Relaxed structures: P63/mmc MoSe2(0001) on Pnma SrCO3(100)

9 cells of MoSe2(0001) on 2 of SrCO3(100), with [11-20] along [011]; the film is strained by +2.9% and −2.2% in the plane and +0.2% along its normal. The learned potential PET-MAD placed the film on the substrate, for up to three pairs of terminations. DFT then relaxed up to 6 Å on each side of the interface, with the rest of the substrate held and the rest of the film rigid, and the same atoms of each slab alone.

The interface (28 C, 36 Mo, 84 O, 72 Se and 28 Sr atoms), relaxed in r2SCAN+rVV10:
248
Lattice="5.1074 8.4067 0 -5.1074 8.4067 0 0 0 60.48" pbc="T T F"
O -3.823 9.254 7.549
O 1.284 9.254 7.549
C 1.281 2.13 7.553
O 0.17 2.785 7.591
C 1.281 10.537 7.553
O -2.717 11.195 7.617
O 0.17 11.192 7.591
O 2.39 11.195 7.617
Sr -1.275 9.286 8.392
Sr 3.832 9.286 8.392
Sr 1.275 4.828 8.563
Sr 1.275 13.234 8.563
O -1.278 4.999 9.349
C -1.278 6.287 9.315
O -2.392 6.925 9.261
O -0.164 6.925 9.267
O 2.715 6.925 9.261
O -1.278 13.406 9.349
C -1.278 14.694 9.315
O -0.163 15.332 9.267
O 0.165 1.539 10.469
C 1.279 2.176 10.485
O -2.715 9.944 10.477
O 0.165 9.946 10.469
O 2.392 9.944 10.477
C 1.279 10.582 10.485
O 1.28 3.463 10.588
O 1.28 11.87 10.588
Sr -3.829 7.726 11.307
Sr 1.278 7.726 11.307
Sr -1.277 3.511 11.454
Sr -1.277 11.918 11.454
O -1.276 7.677 12.25
O 3.831 7.677 12.25
O -2.391 5.749 12.319
O -0.163 5.747 12.322
O 2.716 5.749 12.319
C -1.277 6.395 12.319
C 3.831 6.395 12.319
O -0.163 14.154 12.322
O 0.158 2.678 13.4
C -3.831 10.434 13.399
C 1.277 10.434 13.399
O -2.712 11.084 13.4
O 0.158 11.084 13.4
O 2.395 11.084 13.4
O -3.831 9.145 13.461
O 1.277 9.145 13.461
Sr 1.277 4.907 14.312
Sr 1.277 13.314 14.312
Sr -1.277 9.11 14.393
Sr 3.831 9.11 14.393
O -1.277 4.942 15.244
O -1.277 13.349 15.244
C -1.277 6.231 15.306
O -2.395 6.881 15.305
O -0.158 6.881 15.305
O 2.712 6.881 15.305
C -1.277 14.638 15.306
O -0.158 15.288 15.305
O 0.158 1.526 16.357
C 1.277 2.176 16.356
O 1.277 3.465 16.418
O -2.712 9.932 16.357
O 0.158 9.932 16.357
O 2.395 9.932 16.357
C 1.277 10.583 16.356
O 1.277 11.872 16.418
Sr -3.831 7.703 17.269
Sr 1.277 7.703 17.269
Sr -1.277 3.5 17.35
Sr -1.277 11.907 17.35
O -1.277 7.668 18.201
O 3.831 7.668 18.201
O -2.395 5.729 18.262
O -0.158 5.729 18.262
O 2.712 5.729 18.262
C -1.277 6.379 18.263
C 3.831 6.379 18.263
O -0.158 14.136 18.262
O 0.158 2.678 19.314
C -3.831 10.434 19.313
C 1.277 10.434 19.313
O -2.712 11.084 19.314
O 0.158 11.084 19.314
O 2.395 11.084 19.314
O -3.831 9.145 19.375
O 1.277 9.145 19.375
Sr 1.277 4.907 20.226
Sr 1.277 13.314 20.226
Sr -1.277 9.11 20.307
Sr 3.831 9.11 20.307
O -1.277 4.942 21.158
C -1.277 6.231 21.22
O -2.395 6.881 21.219
O -0.158 6.881 21.219
O 2.712 6.881 21.219
O -1.277 13.349 21.158
C -1.277 14.638 21.22
O -0.158 15.288 21.219
O 0.16 1.546 22.293
C 1.276 2.192 22.297
O -2.716 9.95 22.295
O 0.161 9.95 22.295
O 2.392 9.953 22.292
C 1.276 10.599 22.297
O 1.278 3.475 22.368
O 1.274 11.882 22.368
Sr -3.831 7.72 23.168
Sr 1.276 7.72 23.168
Sr -1.278 3.524 23.305
Sr -1.278 11.919 23.306
O 3.829 7.675 24.031
O 2.714 5.744 24.118
O -2.393 5.751 24.112
O -0.163 5.752 24.115
C -1.278 6.392 24.119
C 3.829 6.387 24.113
O -1.278 7.682 24.059
O -0.164 14.151 24.117
O 0.172 2.713 25.315
O -3.825 9.185 25.307
O 1.267 9.185 25.308
C -3.821 10.475 25.305
C 1.263 10.475 25.305
O 2.378 11.119 25.313
O -2.704 11.112 25.353
O 0.146 11.112 25.353
Sr -1.279 9.022 26.132
Sr 3.828 9.062 26.081
Sr 1.286 5.037 26.159
Sr 1.262 13.443 26.157
O -1.28 4.975 26.907
O 2.715 6.986 26.928
O -0.168 15.393 26.924
C -1.28 6.257 26.971
C 3.827 6.33 26.973
O -2.391 6.917 26.974
O -0.169 6.916 26.983
O -1.28 13.453 27.002
Se 0.378 3.182 29.812
Se 2.062 5.956 29.821
Se -3.024 8.779 29.803
Se 0.363 8.78 29.803
Se 3.779 8.777 29.797
Se -1.33 11.577 29.812
Se 2.071 11.589 29.812
Se 0.386 14.363 29.825
Se -1.33 5.972 29.871
Mo -4.73 7.858 31.448
Mo 2.071 7.857 31.446
Mo -1.329 2.258 31.455
Mo -3.033 5.057 31.49
Mo 0.375 5.057 31.489
Mo -1.33 7.87 31.476
Mo -3.032 10.662 31.466
Mo 0.372 10.662 31.465
Mo -1.331 13.462 31.467
Se 0.369 3.16 33.121
Se -1.329 5.982 33.142
Se 2.082 5.983 33.121
Se -3.042 8.776 33.116
Se 0.383 8.776 33.114
Se 3.777 8.771 33.096
Se -1.33 11.576 33.118
Se 2.079 11.566 33.121
Se 0.366 14.389 33.122
Se -1.331 2.326 36.423
Se -3.034 5.128 36.423
Se 0.371 5.128 36.423
Se -4.736 7.93 36.423
Se -1.331 7.93 36.423
Se 2.074 7.93 36.423
Se -3.034 10.733 36.423
Se 0.371 10.733 36.423
Se -1.331 13.535 36.423
Mo 0.371 3.242 38.08
Mo -1.331 6.044 38.08
Mo 2.074 6.044 38.08
Mo -3.034 8.846 38.08
Mo 0.371 8.846 38.08
Mo 3.776 8.846 38.08
Mo -1.331 11.649 38.08
Mo 2.074 11.649 38.08
Mo 0.371 14.451 38.08
Se -1.333 2.326 39.737
Se -3.035 5.128 39.737
Se 0.37 5.128 39.737
Se -4.738 7.93 39.737
Se -1.333 7.93 39.737
Se 2.072 7.93 39.737
Se -3.035 10.732 39.737
Se 0.37 10.732 39.737
Se -1.333 13.535 39.737
Se 0.371 3.254 42.994
Se -1.331 6.056 42.994
Se 2.074 6.057 42.994
Se -3.034 8.859 42.994
Se 0.371 8.859 42.994
Se 3.776 8.859 42.994
Se -1.331 11.661 42.994
Se 2.074 11.661 42.994
Se 0.371 14.463 42.994
Mo -1.331 2.338 44.65
Mo -3.034 5.14 44.65
Mo 0.371 5.14 44.65
Mo -4.737 7.942 44.65
Mo -1.331 7.942 44.65
Mo 2.073 7.942 44.65
Mo -3.034 10.745 44.65
Mo 0.371 10.745 44.65
Mo -1.331 13.547 44.65
Se 0.372 3.254 46.305
Se -1.33 6.056 46.305
Se 2.075 6.056 46.305
Se -3.033 8.859 46.305
Se 0.372 8.859 46.305
Se 3.777 8.859 46.305
Se -1.33 11.661 46.305
Se 2.075 11.661 46.305
Se 0.372 14.463 46.305
Se -1.331 2.333 49.617
Se -3.033 5.135 49.617
Se 0.372 5.135 49.617
Se -4.735 7.938 49.617
Se -1.331 7.938 49.617
Se 2.074 7.938 49.617
Se -3.033 10.74 49.617
Se 0.372 10.74 49.617
Se -1.331 13.542 49.617
Mo 0.372 3.247 51.264
Mo -1.33 6.049 51.264
Mo 2.075 6.049 51.264
Mo -3.033 8.851 51.264
Mo 0.372 8.851 51.264
Mo 3.777 8.851 51.264
Mo -1.33 11.653 51.264
Mo 2.075 11.653 51.264
Mo 0.372 14.456 51.264
Se -1.33 2.331 52.916
Se -3.032 5.133 52.916
Se 0.373 5.133 52.916
Se -4.735 7.936 52.916
Se -1.33 7.936 52.916
Se 2.075 7.936 52.916
Se -3.032 10.738 52.916
Se 0.373 10.738 52.916
Se -1.33 13.54 52.916

The strained slab of P63/mmc MoSe2(0001) alone (36 Mo and 72 Se atoms), relaxed in r2SCAN+rVV10:
108
Lattice="5.1074 8.4067 0 -5.1074 8.4067 0 0 0 38.4" pbc="T T F"
Se 0.362 3.204 7.674
Se -1.34 6.007 7.674
Se 2.065 6.007 7.674
Se -3.042 8.809 7.674
Se 0.362 8.809 7.674
Se 3.768 8.809 7.674
Se -1.34 11.611 7.674
Se 2.065 11.611 7.674
Se 0.363 14.413 7.674
Mo -1.34 2.289 9.325
Mo -3.042 5.091 9.325
Mo 0.362 5.091 9.325
Mo -4.745 7.894 9.325
Mo -1.34 7.894 9.325
Mo 2.065 7.894 9.325
Mo -3.042 10.696 9.325
Mo 0.362 10.696 9.325
Mo -1.34 13.498 9.325
Se 0.363 3.204 10.978
Se -1.34 6.006 10.978
Se 2.065 6.006 10.978
Se -3.042 8.809 10.978
Se 0.363 8.809 10.978
Se 3.768 8.809 10.978
Se -1.34 11.611 10.978
Se 2.065 11.611 10.978
Se 0.363 14.413 10.978
Se -1.34 2.279 14.255
Se -3.042 5.081 14.255
Se 0.363 5.081 14.255
Se -4.745 7.883 14.255
Se -1.34 7.883 14.255
Se 2.065 7.883 14.255
Se -3.042 10.685 14.255
Se 0.363 10.685 14.255
Se -1.34 13.488 14.255
Mo 0.363 3.195 15.912
Mo -1.34 5.997 15.912
Mo 2.065 5.997 15.912
Mo -3.042 8.799 15.912
Mo 0.363 8.799 15.912
Mo 3.768 8.799 15.912
Mo -1.34 11.601 15.912
Mo 2.065 11.601 15.912
Mo 0.363 14.404 15.912
Se -1.341 2.278 17.568
Se -3.044 5.081 17.568
Se 0.361 5.081 17.568
Se -4.746 7.883 17.568
Se -1.341 7.883 17.568
Se 2.064 7.883 17.568
Se -3.044 10.685 17.568
Se 0.361 10.685 17.568
Se -1.341 13.487 17.568
Se 0.363 3.207 20.826
Se -1.34 6.009 20.826
Se 2.065 6.009 20.826
Se -3.042 8.812 20.826
Se 0.363 8.812 20.826
Se 3.768 8.812 20.826
Se -1.34 11.614 20.826
Se 2.065 11.614 20.826
Se 0.363 14.416 20.826
Mo -1.34 2.291 22.481
Mo -3.043 5.093 22.481
Mo 0.362 5.093 22.481
Mo -4.745 7.895 22.481
Mo -1.34 7.895 22.481
Mo 2.065 7.895 22.481
Mo -3.043 10.697 22.481
Mo 0.362 10.698 22.481
Mo -1.34 13.5 22.481
Se 0.364 3.207 24.136
Se -1.339 6.009 24.136
Se 2.066 6.009 24.136
Se -3.041 8.812 24.136
Se 0.364 8.812 24.136
Se 3.769 8.812 24.136
Se -1.339 11.614 24.136
Se 2.066 11.614 24.136
Se 0.364 14.416 24.136
Se -1.339 2.286 27.448
Se -3.042 5.088 27.448
Se 0.363 5.088 27.448
Se -4.744 7.89 27.448
Se -1.339 7.89 27.448
Se 2.066 7.89 27.448
Se -3.042 10.693 27.448
Se 0.363 10.693 27.448
Se -1.339 13.495 27.448
Mo 0.364 3.199 29.095
Mo -1.339 6.002 29.095
Mo 2.066 6.002 29.095
Mo -3.041 8.804 29.095
Mo 0.364 8.804 29.095
Mo 3.769 8.804 29.095
Mo -1.339 11.606 29.095
Mo 2.066 11.606 29.095
Mo 0.364 14.408 29.095
Se -1.338 2.284 30.747
Se -3.041 5.086 30.747
Se 0.364 5.086 30.747
Se -4.743 7.888 30.747
Se -1.338 7.888 30.747
Se 2.067 7.888 30.747
Se -3.041 10.691 30.747
Se 0.364 10.691 30.747
Se -1.338 13.493 30.747
